Relaxed structures from a DFT study of Mg at the Σ9 (221)[1-10] symmetric tilt grain boundary in bcc Mo

They can include metastable forms and reference structures, such as a clean host or a free molecule. Learned potentials proposed many of the starting structures, and made any amorphous part.

A slab (MgMo143), relaxed in r2SCAN with the first 21 atoms held:
144
Lattice="6.6838 6.6838 0 -6.6838 6.6838 0 0 0 37.46" pbc="T T F"
Mo -2.228 5.254 17.166
Mo 2.228 5.254 17.166
Mo 0 11.938 17.166
Mo -4.456 6.879 17.912
Mo 0 6.879 17.912
Mo 4.456 6.879 17.912
Mo 0 1.674 18.195
Mo -2.228 8.359 18.195
Mo 2.228 8.358 18.195
Mo 0 4.345 19.529
Mo -2.228 5.859 19.489
Mo 2.228 5.86 19.489
Mo -2.228 11.029 19.529
Mo 2.228 11.029 19.529
Mo 0 12.543 19.489
Mo -2.228 2.831 19.951
Mo 2.228 2.831 19.951
Mo 0 9.515 19.951
Mo 0 1.417 20.765
Mo -2.228 8.102 20.765
Mo 2.228 8.101 20.765
Mo 0 0.927 6.495
Mo -2.228 7.611 6.495
Mo 2.228 7.611 6.495
Mo -2.228 2.348 6.953
Mo 2.228 2.348 6.953
Mo 0 9.032 6.953
Mo 0 3.863 7.425
Mo -2.228 10.547 7.425
Mo 2.228 10.547 7.425
Mo -2.228 5.329 7.859
Mo 2.228 5.329 7.859
Mo 0 12.013 7.859
Mo -4.456 6.79 8.3
Mo 0 6.79 8.3
Mo 4.456 6.79 8.3
Mo 0 1.587 8.87
Mo -2.228 8.271 8.87
Mo 2.228 8.271 8.87
Mo -2.228 3.064 9.407
Mo 2.228 3.065 9.407
Mo 0 9.748 9.407
Mo -4.456 4.555 9.912
Mo 0 4.555 9.912
Mo 4.456 4.556 9.912
Mo -2.228 6.048 10.451
Mo 2.228 6.048 10.451
Mo 0 12.732 10.451
Mo -4.456 7.538 10.978
Mo 0 7.538 10.978
Mo 4.456 7.538 10.978
Mo 0 2.343 11.539
Mo -2.228 9.027 11.539
Mo 2.228 9.027 11.539
Mo -2.228 3.832 12.052
Mo 2.228 3.832 12.052
Mo 0 10.516 12.051
Mo -4.456 5.325 12.56
Mo 0 5.325 12.56
Mo 4.456 5.325 12.56
Mo 0 0.122 13.099
Mo -2.228 6.806 13.099
Mo 2.228 6.806 13.099
Mo -4.456 8.283 13.628
Mo 0 8.284 13.627
Mo 4.456 8.283 13.628
Mo 0 3.094 14.129
Mo -2.228 9.777 14.129
Mo 2.228 9.777 14.129
Mo -2.228 4.568 14.645
Mo 2.228 4.567 14.645
Mo 0 11.252 14.645
Mo -4.456 6.059 15.197
Mo 0 6.059 15.197
Mo 4.456 6.059 15.197
Mo 0 0.858 15.713
Mo -2.228 7.542 15.712
Mo 2.228 7.542 15.712
Mo -2.228 2.339 16.264
Mo 2.228 2.339 16.264
Mo 0 9.022 16.264
Mo 0 3.827 16.749
Mo -2.228 10.511 16.748
Mo 2.228 10.511 16.748
Mo -4.453 6.591 21.259
Mo 0 6.593 21.264
Mo 4.454 6.591 21.26
Mo -2.233 5.026 21.815
Mo 2.232 5.026 21.814
Mo 0 11.711 21.817
Mo 0 3.58 22.229
Mo -2.224 10.261 22.228
Mo 2.224 10.261 22.228
Mo -4.458 8.78 22.796
Mo 0 8.778 22.793
Mo 4.458 8.78 22.795
Mo 0 0.633 23.334
Mo -2.228 7.315 23.346
Mo 2.227 7.315 23.346
Mo 0 5.806 23.84
Mo -4.463 5.816 23.856
Mo 4.463 5.816 23.856
Mo -2.233 4.326 24.358
Mo 2.232 4.327 24.358
Mo 0 11.014 24.371
Mo 0 2.836 24.908
Mo -2.229 9.535 24.891
Mo 2.228 9.535 24.891
Mo -4.463 8.039 25.409
Mo 0 8.049 25.414
Mo 4.462 8.039 25.409
Mo -2.225 6.553 25.926
Mo 2.224 6.553 25.926
Mo 0 13.232 25.975
Mo -4.455 5.058 26.491
Mo -0.001 5.052 26.472
Mo 4.454 5.058 26.491
Mo -2.238 3.572 27.015
Mo 2.237 3.572 27.015
Mo 0 10.255 27.009
Mo -2.246 8.769 27.53
Mo 2.245 8.769 27.53
Mo -0.001 2.088 27.555
Mo -0.001 7.268 28.046
Mo -4.441 7.28 28.059
Mo 4.44 7.28 28.059
Mo -2.223 5.793 28.575
Mo 2.222 5.793 28.574
Mo -0.001 12.5 28.615
Mo -0.001 4.294 29.141
Mo -2.183 11.019 29.185
Mo 2.182 11.018 29.185
Mo -0.001 9.48 29.53
Mo -2.227 2.873 29.599
Mo 2.226 2.873 29.599
Mo -2.236 8.107 30.044
Mo 2.235 8.107 30.044
Mo -0.001 1.327 30.071
Mo -0.001 6.536 30.488
Mo -4.332 6.642 30.491
Mo 4.331 6.642 30.491
Mo -2.231 5.128 30.953
Mo 2.23 5.128 30.953
Mg -0.001 11.742 31.35

A slab (MgMo143), relaxed in r2SCAN with the first 21 atoms held:
144
Lattice="6.6838 6.6838 0 -6.6838 6.6838 0 0 0 37.46" pbc="T T F"
Mo -2.228 5.254 17.166
Mo 2.228 5.254 17.166
Mo 0 11.938 17.166
Mo -4.456 6.879 17.912
Mo 0 6.879 17.912
Mo 4.456 6.879 17.912
Mo 0 1.674 18.195
Mo -2.228 8.359 18.195
Mo 2.228 8.358 18.195
Mo 0 4.345 19.529
Mo -2.228 5.859 19.489
Mo 2.228 5.86 19.489
Mo -2.228 11.029 19.529
Mo 2.228 11.029 19.529
Mo 0 12.543 19.489
Mo -2.228 2.831 19.951
Mo 2.228 2.831 19.951
Mo 0 9.515 19.951
Mo 0 1.417 20.765
Mo -2.228 8.102 20.765
Mo 2.228 8.101 20.765
Mo 0.044 0.895 6.5
Mo -2.272 7.579 6.5
Mo 2.228 7.68 6.516
Mg 2.228 10.7 6.917
Mo -2.137 2.29 6.958
Mo 2.228 2.337 6.963
Mo -0.091 8.974 6.958
Mo 0.02 3.862 7.416
Mo -2.248 10.546 7.416
Mo 2.228 5.328 7.855
Mo -2.132 5.369 7.899
Mo -0.096 12.053 7.899
Mo 0 6.797 8.314
Mo 4.456 6.796 8.314
Mo -4.456 6.749 8.353
Mo 0.022 1.591 8.889
Mo -2.25 8.275 8.889
Mo 2.228 8.304 8.855
Mo -2.249 3.076 9.379
Mo 2.228 3.072 9.424
Mo 0.021 9.76 9.379
Mo -4.456 4.566 9.918
Mo 0.02 4.555 9.925
Mo 4.436 4.555 9.925
Mo 2.228 6.064 10.445
Mo -2.216 6.048 10.463
Mo -0.012 12.732 10.463
Mo -4.456 7.543 10.989
Mo -0.001 7.549 10.98
Mo 4.457 7.549 10.98
Mo -0.007 2.35 11.533
Mo -2.221 9.034 11.533
Mo 2.228 9.037 11.536
Mo -2.224 3.835 12.047
Mo -0.004 10.519 12.047
Mo 2.228 3.828 12.065
Mo -4.456 5.321 12.541
Mo 0.01 5.327 12.563
Mo 4.446 5.327 12.563
Mo 0.001 0.123 13.101
Mo -2.229 6.807 13.101
Mo 2.228 6.815 13.093
Mo -4.456 8.281 13.626
Mo 0 8.287 13.627
Mo 4.456 8.287 13.627
Mo -0.004 3.095 14.135
Mo -2.224 9.779 14.135
Mo 2.228 9.783 14.124
Mo -2.231 4.573 14.639
Mo 2.228 4.569 14.649
Mo 0.003 11.257 14.639
Mo -4.456 6.066 15.208
Mo 0.002 6.063 15.198
Mo 4.454 6.063 15.198
Mo 0 0.86 15.712
Mo -2.228 7.544 15.712
Mo 2.228 7.546 15.71
Mo -2.229 2.341 16.269
Mo 2.228 2.342 16.27
Mo 0.002 9.024 16.269
Mo -0.003 3.829 16.748
Mo -2.225 10.513 16.748
Mo 2.228 10.513 16.747
Mo -4.456 6.59 21.269
Mo 0 6.59 21.269
Mo 4.456 6.59 21.269
Mo -2.228 5.025 21.812
Mo 2.228 5.025 21.813
Mo -0.001 11.709 21.813
Mo 0 3.573 22.23
Mo -2.228 10.257 22.23
Mo 2.228 10.258 22.231
Mo -4.456 8.777 22.796
Mo 0 8.777 22.796
Mo 4.456 8.777 22.796
Mo 0 0.628 23.349
Mo -2.228 7.312 23.349
Mo 2.228 7.312 23.349
Mo -4.456 5.809 23.847
Mo -0.001 5.81 23.847
Mo 4.455 5.81 23.847
Mo -2.228 4.324 24.363
Mo 2.227 4.324 24.362
Mo -0.001 11.008 24.363
Mo 0 2.847 24.899
Mo -2.229 9.531 24.899
Mo 2.227 9.531 24.899
Mo -4.457 8.041 25.413
Mo -0.001 8.041 25.413
Mo 4.455 8.041 25.413
Mo -2.229 6.548 25.931
Mo 2.227 6.548 25.931
Mo -0.001 13.232 25.931
Mo -4.457 5.059 26.486
Mo -0.001 5.059 26.486
Mo 4.455 5.059 26.486
Mo -2.229 3.568 27.018
Mo 2.227 3.568 27.018
Mo -0.001 10.252 27.018
Mo -0.001 2.08 27.55
Mo -2.229 8.764 27.55
Mo 2.227 8.764 27.55
Mo -4.457 7.269 28.061
Mo -0.001 7.269 28.06
Mo 4.455 7.269 28.06
Mo -2.229 5.793 28.596
Mo 2.227 5.793 28.596
Mo -0.001 12.477 28.596
Mo -0.001 4.311 29.167
Mo -2.229 10.995 29.167
Mo 2.227 10.995 29.167
Mo -2.229 2.854 29.606
Mo 2.227 2.854 29.606
Mo -0.001 9.537 29.606
Mo -0.001 1.387 30.042
Mo -2.229 8.07 30.042
Mo 2.227 8.07 30.042
Mo -4.457 6.559 30.512
Mo -0.001 6.559 30.512
Mo 4.455 6.559 30.512
Mo -2.229 5.132 30.968
Mo 2.227 5.132 30.969
Mo -0.001 11.816 30.968
